Relaxed point defects in BaSrTi2O6 (I4mm)

Each is one defect in a periodic cell, named by the atoms that it adds and removes. Nearby atoms may have rearranged, and its site needn't be the most stable one. Unless it was free, the lattice is the bulk crystal's, which may come from another functional.

Sr in place of one Ba atom (Ba5O36Sr7Ti12), loosely relaxed in r2SCAN:
60
Lattice="2.7871 -8.3613 -4.0103 8.3613 -2.7871 4.0103 -2.7871 -8.3613 4.0103" pbc="T T T"
Ti 2.782 -11.136 -2.049
O 1.403 -12.54 -1.939
O 1.424 -9.731 -1.935
O 4.164 -9.726 -1.945
O 6.976 -9.744 -1.924
O 1.416 -6.984 -1.95
O 4.162 -6.984 -1.946
O 1.4 -4.172 -1.924
Sr 2.778 -13.942 -0.013
Ba -0.007 -11.149 0.021
Ba 5.577 -11.146 0.022
Sr 2.783 -8.359 -0.016
Ba 0.003 -5.573 0.028
Ba 5.576 -5.576 0.014
O 0.008 -13.972 0.087
O 5.585 -13.933 0.087
O 2.79 -11.135 0.087
O 8.408 -11.149 0.086
O 0.003 -8.356 0.1
O 5.573 -8.352 0.091
O 2.795 -5.584 0.089
O 0.009 -2.74 0.086
Ti 2.775 -16.735 1.964
Ti 0.006 -13.962 1.965
Ti 5.57 -13.937 1.973
Ti 2.784 -11.151 1.969
Ti 8.375 -11.151 1.96
Ti -0.017 -8.363 1.987
Ti 5.568 -8.363 1.976
Ti 2.78 -5.577 1.976
O 4.179 -15.322 2.063
O 6.96 -15.347 2.093
O 1.395 -12.542 2.07
O 4.196 -12.531 2.082
O 6.979 -12.539 2.063
O 1.383 -9.766 2.098
O 4.187 -9.756 2.075
O 6.98 -9.753 2.071
O -1.407 -9.736 2.105
O -1.404 -6.98 2.125
O 1.381 -6.956 2.095
O 4.191 -6.961 2.094
O 6.956 -6.947 2.091
O 1.403 -4.172 2.072
O 4.201 -4.19 2.08
O 6.985 -4.164 2.116
Sr 5.576 -16.732 3.991
Sr -0.009 -11.152 3.992
Sr 5.578 -11.156 3.991
Ba 2.782 -8.368 4.039
Sr 5.579 -5.573 4.002
Sr 8.353 -2.797 3.998
O 5.572 -13.923 4.107
O 2.809 -11.151 4.109
O -0.042 -8.364 4.099
O 5.577 -8.384 4.112
Ti 5.58 -13.933 5.995
Ti 2.805 -11.157 5.994
Ti 5.57 -8.378 6
O 4.199 -9.765 6.123

Sr in place of one Ba atom (Ba5O36Sr7Ti12, charge +2), loosely relaxed in r2SCAN:
60
Lattice="2.7871 -8.3613 -4.0103 8.3613 -2.7871 4.0103 -2.7871 -8.3613 4.0103" pbc="T T T"
Ti 5.556 -8.431 -2.047
O 4.191 -6.969 -1.984
Ti 2.782 -5.63 -2.024
O 6.977 -9.761 -1.941
O 4.185 -9.733 -1.906
O 1.444 -7.041 -1.938
O 1.515 -12.648 -1.841
O 1.374 -4.155 -1.832
Ti 2.895 -11.285 -1.748
Sr 0.041 -16.605 -0.041
O 5.535 -13.912 0.043
Ba 0.02 -11.189 0.029
Ba 5.619 -11.146 0.035
O 0.045 -8.431 0.041
Sr 2.816 -8.359 0.018
Ba 0.004 -5.614 0.026
Ba 5.575 -5.598 0.001
Sr 2.761 -14.052 0.073
O -0.041 -13.964 0.105
O 8.429 -11.152 0.06
O 2.836 -11.145 0.094
O 5.617 -8.335 0.112
O 2.82 -5.635 0.074
Ti 5.55 -13.947 1.925
O 9.807 -12.655 1.921
Ti 2.798 -5.634 1.947
O 1.462 -4.107 1.893
O 7.022 -15.309 2.02
O 6.983 -12.522 2.039
Ti 8.297 -11.087 1.969
O 7.027 -9.731 2.036
Ti -0.012 -8.399 1.998
Ti 5.556 -8.358 1.984
O 4.217 -15.328 2.052
O 1.411 -12.533 2.064
O 4.211 -12.535 2.093
Ti 2.79 -11.179 2.115
O 1.423 -9.756 2.063
O 4.243 -9.757 2.084
O -1.408 -7.051 2.069
O 4.176 -6.984 2.08
O 1.373 -6.942 2.075
O 4.236 -4.211 2.067
Ti 5.628 -2.834 2.05
O -1.393 -9.813 2.189
O 6.97 -6.875 2.184
Sr 5.585 -16.759 3.928
Sr 0.106 -11.167 4.011
Sr 5.575 -11.126 4.021
Ba 2.781 -8.391 4.046
Sr 5.411 -5.62 3.965
O 5.621 -13.982 4.055
O 2.805 -11.148 4.069
O -0.02 -8.375 4.082
O 5.611 -8.383 4.103
O 7.626 -4.879 4.695
Ti 5.58 -13.952 5.844
O 4.262 -12.492 6.036
Ti 5.578 -8.371 5.986
O 4.194 -9.744 6.102

Sr in place of one Ba atom (Ba5O36Sr7Ti12, charge +2), loosely relaxed in HSE06:
60
Lattice="2.7871 -8.3613 -4.0103 8.3613 -2.7871 4.0103 -2.7871 -8.3613 4.0103" pbc="T T T"
O 1.501 -9.822 -2.056
Ti 5.531 -8.478 -2.072
O 4.183 -6.964 -1.969
Ti 2.755 -5.69 -2.036
O 4.218 -9.737 -1.905
O 6.997 -9.734 -1.933
O 1.448 -7.015 -1.905
O 1.521 -12.641 -1.814
O 1.393 -4.117 -1.81
Ti 2.855 -11.341 -1.737
Ba 0.005 -11.2 0.025
Ba 5.608 -11.155 0.02
Sr 2.803 -8.388 0.004
Ba -0.004 -5.621 0.019
Ba 5.578 -5.612 -0.003
Sr 2.739 -14.102 0.06
O -0.048 -13.968 0.137
O 5.554 -13.901 0.063
O 2.841 -11.137 0.097
O 8.435 -11.122 0.077
O 0.044 -8.431 0.09
O 5.627 -8.327 0.127
O 2.83 -5.619 0.101
Ti 5.519 -13.964 1.909
Ti 8.258 -11.098 1.926
Ti 2.772 -5.662 1.933
O 1.458 -4.114 1.913
O 4.233 -15.288 2.043
O 7.034 -15.313 2.028
O 7.032 -12.505 2.039
O 7.028 -9.735 2.046
Ti -0.054 -8.42 1.96
Ti 5.522 -8.37 1.957
Ti 5.609 -2.866 2.002
O 1.449 -12.521 2.067
O 4.243 -12.51 2.105
Ti 2.747 -11.211 2.099
O 1.431 -9.773 2.076
O 4.26 -9.719 2.077
O -1.374 -7.034 2.092
O 4.197 -6.961 2.085
O 1.406 -6.937 2.07
O 4.256 -4.172 2.066
O -1.391 -9.786 2.185
O 7.003 -6.849 2.194
Sr 5.563 -16.765 3.891
Sr 0.086 -11.183 3.996
Sr 5.552 -11.142 3.987
Ba 2.768 -8.387 4.031
Sr 5.421 -5.617 3.951
O 5.624 -13.979 4.066
O 2.809 -11.143 4.071
O -0.013 -8.378 4.108
O 5.622 -8.373 4.122
O 7.614 -4.857 4.747
Ti 5.58 -13.973 5.836
O 4.257 -12.475 6.039
Ti 5.535 -8.385 5.956
O 4.221 -9.735 6.095
Sr 5.602 -11.043 7.934

Sr in place of one Ba atom (Ba5O36Sr7Ti12), relaxed in HSE06:
60
Lattice="2.7871 -8.3613 -4.0103 8.3613 -2.7871 4.0103 -2.7871 -8.3613 4.0103" pbc="T T T"
Ti 2.774 -11.138 -2.067
O 1.409 -12.537 -1.933
O 1.422 -9.73 -1.93
O 4.17 -9.728 -1.939
O 6.978 -9.74 -1.92
O 1.417 -6.979 -1.942
O 4.165 -6.978 -1.937
O 1.403 -4.167 -1.92
Sr 2.78 -13.944 -0.035
Ba -0.004 -11.153 0.009
Ba 5.577 -11.148 0.009
Sr 2.78 -8.366 -0.039
Ba 0.001 -5.575 0.013
Ba 5.575 -5.578 0.007
O 0.009 -13.968 0.109
O 5.584 -13.932 0.114
O 2.793 -11.135 0.115
O 8.408 -11.145 0.109
O 0 -8.359 0.125
O 5.573 -8.352 0.115
O 2.794 -5.586 0.116
O 0.009 -2.742 0.11
Ti 2.764 -16.738 1.944
Ti -0.002 -13.967 1.946
Ti 8.368 -11.154 1.941
Ti 5.563 -13.943 1.954
Ti 2.78 -11.156 1.954
Ti -0.022 -8.369 1.97
Ti 5.561 -8.366 1.954
Ti 2.774 -5.58 1.958
O 4.183 -15.32 2.069
O 6.961 -15.345 2.1
O 1.401 -12.539 2.073
O 4.201 -12.528 2.089
O 6.983 -12.535 2.07
O 1.386 -9.767 2.103
O 4.193 -9.753 2.083
O 6.98 -9.752 2.075
O -1.4 -9.737 2.111
O -1.396 -6.975 2.126
O 1.386 -6.951 2.098
O 4.191 -6.962 2.099
O 6.961 -6.944 2.097
O 1.404 -4.169 2.077
O 4.204 -4.185 2.089
O 6.986 -4.161 2.122
Sr 5.57 -16.731 3.972
Sr -0.005 -11.159 3.972
Sr 5.576 -11.155 3.972
Ba 2.782 -8.368 4.024
Sr 5.572 -5.579 3.977
O 5.576 -13.916 4.132
O 2.815 -11.15 4.135
O -0.034 -8.363 4.12
O 5.578 -8.385 4.135
Ti 5.571 -13.935 5.976
Ti 2.796 -11.162 5.977
Ti 5.563 -8.384 5.979
O 4.198 -9.761 6.129
Sr 5.571 -11.156 7.991

Sr in place of one Ba atom (Ba5O36Sr7Ti12, charge +1, atomic moments summing to 0.9 μB), loosely relaxed in HSE06:
60
Lattice="2.7871 -8.3613 -4.0103 8.3613 -2.7871 4.0103 -2.7871 -8.3613 4.0103" pbc="T T T"
Sr 2.791 -8.366 -4.001
Ti 2.79 -11.13 -2.076
O 1.408 -12.541 -1.939
O 1.428 -9.726 -1.939
O 4.179 -9.722 -1.929
O 6.987 -9.736 -1.92
O 1.429 -6.975 -1.927
O 4.165 -6.986 -1.935
O 1.411 -4.167 -1.923
Sr 2.791 -13.926 -0.042
Ba 0.016 -11.156 -0.017
Ba 5.566 -11.153 0.023
Sr 2.77 -8.381 -0.037
Ba -0.008 -5.587 0.014
Ba 5.575 -5.57 0.005
O -0.004 -13.987 0.11
O 5.585 -13.935 0.117
O 2.791 -11.135 0.119
O 8.41 -11.118 0.111
O -0.014 -8.36 0.127
O 5.586 -8.342 0.118
O 2.804 -5.569 0.119
O 0.037 -2.749 0.115
Ti 2.741 -16.71 1.939
Ti 0.016 -13.991 1.935
Ti 8.372 -11.153 1.929
Ti 5.537 -8.377 1.949
Ti 5.545 -13.945 1.953
Ti 2.756 -11.167 1.951
Ti -0.032 -8.356 1.959
Ti 2.777 -5.598 1.952
O 6.955 -15.376 2.094
O 4.179 -15.324 2.066
O 1.397 -12.546 2.063
O 4.2 -12.523 2.097
O 6.989 -12.539 2.062
O 1.345 -9.773 2.103
O 4.188 -9.745 2.077
O 6.984 -9.73 2.072
O -1.379 -6.956 2.138
O 1.391 -6.954 2.086
O 4.187 -6.966 2.098
O 6.948 -6.872 2.119
O 1.428 -4.167 2.078
O 4.274 -4.198 2.117
O 6.991 -4.161 2.119
Sr 5.589 -11.139 3.935
Sr 5.571 -16.74 3.967
Sr -0.012 -11.156 3.97
Ba 2.782 -8.356 4.011
Sr 5.543 -5.608 4.045
O 5.589 -13.95 4.122
O 2.776 -11.138 4.126
O -0.044 -8.371 4.125
O 5.581 -8.389 4.134
Ti 5.638 -14.011 5.961
Ti 2.716 -11.087 5.963
Ti 5.583 -8.384 5.969
O 6.886 -12.5 6.109
O 4.231 -9.846 6.111
